Relaxed point defects in Ba6Cd2As2S5 (R-3m)

Each is one defect in a periodic cell, named by the atoms that it adds and removes. Nearby atoms may have rearranged, and its site needn't be the most stable one. Unless it was free, the lattice is the bulk crystal's, which may come from another functional.

One S vacancy (As14Ba42Cd14S34, net moment 1 μB), relaxed in r2SCAN+rVV10:
104
Lattice="9.0403 7.8291 0 -20.3407 -3.9146 0 -4.5201 -2.6097 26.1292" pbc="T T T"
Cd -18.078 -2.606 1.001
Cd -13.564 -2.609 1.001
Cd -11.302 1.305 1.012
Cd -6.779 1.307 1.012
Cd -2.259 1.305 1.002
Cd 0.002 5.218 1.012
Cd 4.523 5.216 1.001
As -15.821 -1.304 1.803
As -11.302 -1.307 1.806
As -6.777 -1.305 1.806
As -9.042 2.613 1.806
As -4.52 2.613 1.807
As 0.002 2.609 1.807
As 6.778 6.524 1.807
Ba -20.342 -3.915 3.847
Ba -13.562 -0.002 3.846
Ba -9.04 0 3.847
Ba -4.519 0.001 3.847
Ba -6.78 3.917 3.846
Ba -2.259 3.913 3.847
Ba 2.262 3.914 3.846
S -18.082 -2.609 5.683
S -13.561 -2.609 5.683
S -11.301 1.305 5.682
S -6.782 1.306 5.682
S -2.261 1.306 5.683
S 0 5.22 5.682
S 4.519 5.221 5.683
Ba -15.821 -1.305 7.531
Ba -11.3 -1.305 7.531
Ba -6.78 -1.305 7.531
Ba -9.041 2.61 7.531
Ba -4.521 2.61 7.531
Ba 0 2.61 7.531
Ba 6.78 6.524 7.531
S -20.342 -3.913 9.377
S -13.562 0.001 9.377
S -9.042 0.001 9.377
S -4.521 0.001 9.377
S -6.782 3.916 9.377
S -2.261 3.915 9.377
S 2.259 3.916 9.377
Ba -18.081 -2.61 11.216
Ba -13.56 -2.61 11.214
Ba -11.3 1.306 11.216
Ba -6.781 1.305 11.216
Ba -2.259 1.305 11.216
Ba 0 5.219 11.216
Ba 4.521 5.22 11.216
S -15.821 -1.303 13.073
S -11.301 -1.305 13.073
S -6.781 -1.304 13.075
S -2.262 -1.305 13.074
S -9.041 2.61 13.075
S -4.522 2.611 13.073
S -0.001 2.612 13.074
Ba -20.341 -3.914 14.901
Ba -15.817 -3.909 14.897
Ba -13.556 -0.005 14.897
Ba -9.043 -0.002 14.893
Ba -4.52 0.003 14.894
Ba -2.267 3.914 14.897
Ba 2.263 3.913 14.894
S -18.095 -2.617 16.786
S -13.56 -2.61 16.761
S -9.037 -2.609 16.764
S -11.299 1.321 16.786
S -6.781 1.302 16.764
S -2.247 1.296 16.784
S 4.519 5.221 16.764
Ba -22.668 -5.259 18.544
Ba -8.971 2.57 18.543
Ba 0 2.688 18.544
Ba -15.821 -1.315 18.6
Ba -11.309 -1.299 18.6
Ba -6.78 -1.305 18.608
Ba -4.511 2.614 18.6
S -15.845 -3.916 20.444
S -13.546 0.021 20.444
S -9.053 0.022 20.439
S -4.491 -0.001 20.439
S -2.246 3.891 20.443
S 2.249 3.889 20.439
Ba -13.561 -2.61 22.292
Ba -9.036 -2.614 22.294
Ba -6.786 1.302 22.293
Ba 4.521 5.226 22.294
Ba -18.009 -2.569 22.362
Ba -11.301 1.222 22.362
Ba -2.331 1.346 22.361
As -22.598 -5.218 24.294
As -15.815 -1.302 24.317
As -11.3 -1.312 24.317
As -6.78 -1.306 24.308
As -9.043 2.61 24.294
As -4.525 2.611 24.317
As 0.001 2.605 24.295
Cd -20.341 -3.916 25.127
Cd -15.825 -3.916 25.145
Cd -13.559 0.004 25.145
Cd -9.032 -0.003 25.142
Cd -4.526 -0.007 25.142
Cd -2.258 3.91 25.145
Cd 2.257 3.922 25.142
